Relaxed surfaces of LuInSr3O6 (R-3c)

Miller indices refer to the conventional cell with roughly a = 9.9 Å, c = 11.7 Å. A slab's termination, or an adsorbate's site, needn't be the most stable one. Unless it was free, the lattice is the bulk crystal's, which may come from another functional.

A (11-20) slab (6 In, 6 Lu, 36 O and 18 Sr atoms), relaxed in r2SCAN:
66
Lattice="6.9099 0 0 -0.4783 9.5895 0 0 0 28.9448" pbc="T T F"
Sr 0.92 0.63 7.946
Sr 2.296 4.164 7.946
O 0.289 6.156 7.913
O 2.448 8.228 7.913
Sr 4.824 7.192 8.358
O 3.039 1.946 8.566
O 0.176 2.849 8.566
O 5.639 0.191 8.846
O 4.487 4.604 8.846
Lu 5.063 2.397 9.41
In 6.571 4.819 9.42
In 3.077 9.566 9.42
Lu 1.369 7.192 9.501
O 1.752 5.054 10.181
O 0.985 9.33 10.181
O 6.262 6.702 10.526
O 3.386 7.682 10.526
Sr 1.608 2.397 10.897
O 4.143 1.221 11.102
O 5.983 3.574 11.102
Sr 3.947 5.432 11.34
Sr 5.7 8.952 11.34
Sr 0.486 5.465 12.638
Sr 2.252 8.919 12.638
O 0.614 1.254 12.808
O 2.602 3.541 12.808
Sr 5.063 2.397 13.074
O 2.848 6.687 13.484
O -0.11 7.697 13.484
O 5.254 5.081 13.781
O 4.394 9.303 13.781
In 0 0 14.472
Lu 1.608 2.397 14.486
In 3.216 4.795 14.472
Lu 4.824 7.192 14.459
O 2.038 0.287 15.164
O 1.178 4.508 15.164
O 6.542 1.893 15.461
O 3.584 2.902 15.461
Sr 1.369 7.192 15.871
O 3.829 6.049 16.136
O 5.818 8.336 16.136
Sr 4.18 0.671 16.306
Sr 5.946 4.124 16.306
Sr 0.731 0.637 17.605
Sr 2.485 4.158 17.605
O 0.449 6.015 17.842
O 2.289 8.369 17.842
Sr 4.824 7.192 18.047
O 3.046 1.907 18.419
O 0.17 2.888 18.419
O 5.446 0.26 18.764
O 4.68 4.535 18.764
Lu 5.063 2.397 19.444
In 3.355 0.024 19.525
In -0.139 4.771 19.525
Lu 1.369 7.192 19.535
O 1.945 4.986 20.099
O 0.793 9.399 20.099
O 6.255 6.741 20.379
O 3.392 7.643 20.379
Sr 1.608 2.397 20.586
O 3.983 1.362 21.032
O 6.142 3.433 21.032
Sr 4.136 5.425 20.999
Sr 5.512 8.959 20.999

A (12-32) slab (8 In, 8 Lu, 48 O and 24 Sr atoms), relaxed in r2SCAN:
88
Lattice="9.6014 0 0 -0.3442 12.1006 0 0 0 27.2371" pbc="T T F"
O 1.643 0.882 7.81
Sr 8.876 0.546 7.85
O 3.833 10.438 8.004
Lu 1.757 11.045 8.109
O -0.241 10.329 8.397
O 6.675 0.222 8.652
Sr 6.46 9.778 8.784
O 5.419 7.691 9.098
O 2.345 7.049 9.208
Sr 0.201 7.923 9.216
In 4.115 5.924 9.347
In 4.278 11.983 9.251
O 6.154 4.964 9.841
O 8.943 1.407 10.046
Sr 2.101 2.039 9.961
Sr 8.285 3.992 10.027
O 3.096 4.221 9.991
O 2.222 11.399 10.125
Sr 3.497 8.894 10.473
O 4.649 1.475 10.601
O 8.778 6.225 10.747
Lu 6.515 6.878 10.742
O 7.723 8.914 10.698
Lu 6.807 0.823 10.76
O 5.317 10.937 10.852
Sr -0.054 10.917 11.116
O 1.154 8.681 11.419
Sr 1.812 5.746 11.525
O 4.428 6.564 11.469
Sr 4.881 3.738 11.666
O 7.175 2.761 11.873
O 0.612 3.625 11.859
In 9.115 1.816 12.214
In 8.864 7.878 12.235
O 7.919 0.029 12.499
O 1.422 0.865 12.49
Sr 3.334 11.98 12.505
Sr 6.42 9.947 12.824
O 3.73 9.303 12.947
O 6.996 7.185 12.961
Sr 8.304 4.854 13.44
O 9.082 9.628 13.535
Lu 1.817 2.8 13.623
O 2.897 4.758 13.572
Lu 1.607 8.861 13.614
O 3.944 2.033 13.702
O 0.527 6.903 13.665
Sr 4.722 6.808 13.797
O 9.295 2.358 14.29
O 6.029 4.476 14.276
Sr 6.605 1.714 14.413
O 2.001 10.796 14.747
O 5.106 11.632 14.738
Sr -0.254 11.782 14.732
In 4.161 3.783 15.002
In 3.91 9.845 15.023
O 2.812 8.036 15.378
O 5.851 8.9 15.364
Sr 8.144 7.924 15.571
Sr 1.612 5.916 15.713
O 2.27 2.98 15.818
O 8.598 5.098 15.768
Sr 3.478 0.745 16.121
O 7.708 0.725 16.385
O 5.303 2.747 16.539
Lu 6.51 4.783 16.495
O 4.247 5.437 16.49
Lu 6.218 10.839 16.477
O 8.377 10.187 16.636
Sr -0.073 2.768 16.764
O 1.202 0.262 17.112
O 0.328 7.44 17.246
Sr 4.74 7.669 17.211
O 4.082 10.254 17.191
Sr 1.323 9.623 17.276
O 6.871 6.698 17.396
In 8.91 5.738 17.89
Sr 3.223 3.738 18.021
O 1.079 4.612 18.029
In 8.403 11.78 17.986
O 7.607 3.971 18.139
Sr 6.565 1.884 18.453
O 6.351 11.439 18.586
O 3.665 1.332 18.841
Lu 1.667 0.616 19.128
O 9.192 1.224 19.233
O 1.78 10.779 19.427
Sr 4.149 11.116 19.387

A (02-21) slab (6 In, 6 Lu, 36 O and 18 Sr atoms), relaxed in r2SCAN with the first 24 atoms held:
66
Lattice="9.6014 0 0 -4.4565 8.5045 0 0 0 28.3577" pbc="T T F"
O -1.381 5.488 11.898
O 1.569 1.002 12.28
O 8.049 1.735 12.592
Sr 3.836 1.893 12.642
Lu -2.486 7.313 12.642
O 1.741 5.551 12.692
O -0.357 7.976 13.003
O 4.986 7.445 13.386
Sr 6.943 3.715 13.551
In -0.172 5.913 13.65
Sr 2.314 8.11 13.749
O 4.272 4.38 13.915
O 0.013 3.849 14.297
O -2.086 6.274 14.608
Sr 0.276 1.428 14.658
O 5.665 1.585 14.709
Lu 2.142 4.513 14.658
O 2.543 2.318 15.02
O 1.036 6.337 15.402
Sr 5.249 6.335 15.567
In 4.457 3.112 15.667
Sr -0.792 8.395 15.766
O 3.42 8.392 15.931
O 6.37 3.907 16.313
O 2.736 2.573 8.004
Sr -0.752 2.695 7.963
O 1.935 6.504 8.604
O 6.676 2.718 8.725
Lu 2.136 4.45 8.868
Sr 4.02 7.313 8.877
O 4.433 4.985 9.102
In 4.57 2.89 9.229
O -0.006 4.35 9.332
O -0.497 1.246 9.721
Sr 2.134 1.002 9.785
Sr -2.62 5.014 9.897
O 4.687 0.966 10.222
Lu 6.829 1.584 10.62
Sr 0.663 7.009 10.592
O -3.469 7.237 10.575
O 2.663 3.376 10.698
O 2.878 7.921 11.04
O 5.818 3.362 11.347
In 9.236 0.193 11.674
Sr 0.403 3.459 11.698
Sr 3.982 5.353 11.784
O 3.292 4.692 16.541
O -3.069 8.389 16.629
Lu 6.853 1.68 16.7
Sr -0.969 4.791 16.702
O -0.662 2.327 16.905
Sr 2.238 6.648 17.529
O 4.538 2.043 17.579
Sr 1.777 2.601 17.784
In 9.107 0.35 17.915
O -0.418 7.314 17.891
O 4.902 6.743 18.248
O 7.006 0.526 18.518
Sr 5.238 4.448 18.487
O 1.063 4.736 18.71
Lu -2.563 7.461 18.697
O -2.203 5.215 18.862
O 1.109 0.848 19.232
Sr 4.814 0.545 19.446
In -0.352 5.77 19.657
O -1.059 7.418 20.54

A (10-10) slab (8 In, 8 Lu, 48 O and 24 Sr atoms), relaxed in r2SCAN:
88
Lattice="9.9397 0 0 0 11.5466 0 0 0 27.0779" pbc="T T F"
O 4.245 1.227 7.923
O 5.695 7 7.923
O 3.544 3.959 8.263
O 6.395 9.732 8.263
In 4.733 5.528 8.903
In 5.206 11.302 8.903
Sr 2.213 0.871 9.082
Sr 7.727 6.644 9.082
Lu 4.932 2.693 9.31
O 6.556 4.303 9.252
Lu 5.008 8.467 9.31
O 3.383 10.076 9.252
Sr 8.389 2.903 9.409
Sr 1.551 8.676 9.409
O 6.767 1.194 9.553
O 3.172 6.968 9.553
Sr 1.928 4.749 9.735
Sr 8.012 10.522 9.735
O 9.37 5.25 10.343
O 0.57 11.023 10.343
O 0.851 2.505 10.482
O 9.089 8.278 10.482
O 3.96 1.365 10.783
O 5.98 7.138 10.783
O 4.258 4.434 10.924
O 5.681 10.207 10.924
O 8.244 2.509 11.874
Sr 6.592 4.832 11.877
O 1.696 8.282 11.874
Sr 3.348 10.605 11.877
Lu 0.007 0.982 11.962
In 9.911 3.881 12.023
Lu 9.933 6.755 11.962
In 0.029 9.654 12.023
Sr 6.28 0.911 12.084
Sr 3.659 6.684 12.084
O 1.634 5.248 12.254
O 8.305 11.022 12.254
Sr 3.202 2.904 12.483
Sr 6.738 8.677 12.483
O 8.908 5.276 13.275
O 1.031 11.049 13.275
O 0.702 2.482 13.474
O 9.237 8.256 13.474
O 5.672 3.291 13.604
O 4.268 9.064 13.604
O 3.938 0.497 13.803
O 6.001 6.271 13.803
Sr 8.171 2.87 14.594
Sr 1.768 8.643 14.594
O 6.604 0.525 14.824
O 3.336 6.298 14.824
Sr 1.311 4.863 14.994
Sr 8.629 10.636 14.994
In 4.941 1.892 15.055
Lu 4.976 4.792 15.116
In 4.999 7.666 15.055
Lu 4.963 10.565 15.116
Sr 1.622 0.941 15.201
O 3.274 3.264 15.204
Sr 8.318 6.715 15.201
O 6.666 9.038 15.204
O 9.228 1.339 16.154
O 0.712 7.113 16.154
O 8.93 4.408 16.295
O 1.01 10.182 16.295
O 5.821 3.268 16.596
O 4.119 9.041 16.596
O 4.4 0.524 16.735
O 5.539 6.297 16.735
Sr 6.897 1.025 17.343
Sr 3.042 6.798 17.343
O 1.798 4.579 17.525
O 8.142 10.352 17.525
Sr 3.419 2.871 17.669
Sr 6.521 8.644 17.669
O 1.587 1.47 17.826
Lu 9.902 3.08 17.768
O 8.353 7.243 17.826
Lu 0.038 8.853 17.768
Sr 7.183 4.903 17.996
Sr 2.757 10.676 17.996
In 9.703 0.245 18.175
In 0.236 6.018 18.175
O 8.514 1.814 18.815
O 1.425 7.588 18.815
O 9.215 4.547 19.155
O 0.725 10.32 19.155
